Relaxed crystal structures

HfRhZn (Pnma), relaxed in r2SCAN:
{"group": "Pnma", "cell": {"a": 7.026, "b": 3.413, "c": 8.192}, "sites": [["Hf", "4c", 0.084, 0.25, 0.1956], ["Zn", "4c", 0.1096, 0.25, 0.5703], ["Rh", "4c", 0.7082, 0.25, 0.618]]}

HfPdZn (Pnma), no spin, relaxed in r2SCAN:
{"group": "Pnma", "cell": {"a": 7.252, "b": 3.407, "c": 8.227}, "sites": [["Hf", "4c", 0.0682, 0.25, 0.1804], ["Zn", "4c", 0.1109, 0.25, 0.5706], ["Pd", "4c", 0.7246, 0.25, 0.6257]]}

NiRh5Zn6 (Immm), relaxed in r2SCAN:
{"group": "Immm", "cell": {"a": 4.191, "b": 5.944, "c": 12.574}, "sites": [["Ni", "2a", 0, 0, 0], ["Rh", "2d", 0.5, 0, 0.5], ["Rh", "4i", 0, 0, 0.3335], ["Rh", "4j", 0.5, 0, 0.165], ["Zn", "4h", 0, 0.2542, 0.5], ["Zn", "8l", 0, 0.2476, 0.1651]]}

Rh3In2Sn2 (R-3m), relaxed in r2SCAN:
{"group": "R-3m", "cell": {"a": 4.5, "c": 22.052}, "sites": [["Rh", "3a", 0, 0, 0], ["Rh", "6c", 0, 0, 0.2572], ["In", "6c", 0, 0, 0.1312], ["Sn", "6c", 0, 0, 0.3812]]}

Rh3In2Sn2 (C2/m), relaxed in r2SCAN:
{"group": "C2/m", "cell": {"a": 12.773, "b": 4.234, "c": 5.331, "beta": 103.95}, "sites": [["Rh", "2a", 0, 0, 0], ["Rh", "4i", 0.2179, 0, 0.3231], ["In", "4i", 0.4208, 0, 0.7065], ["Sn", "4i", 0.1708, 0, 0.8038]]}
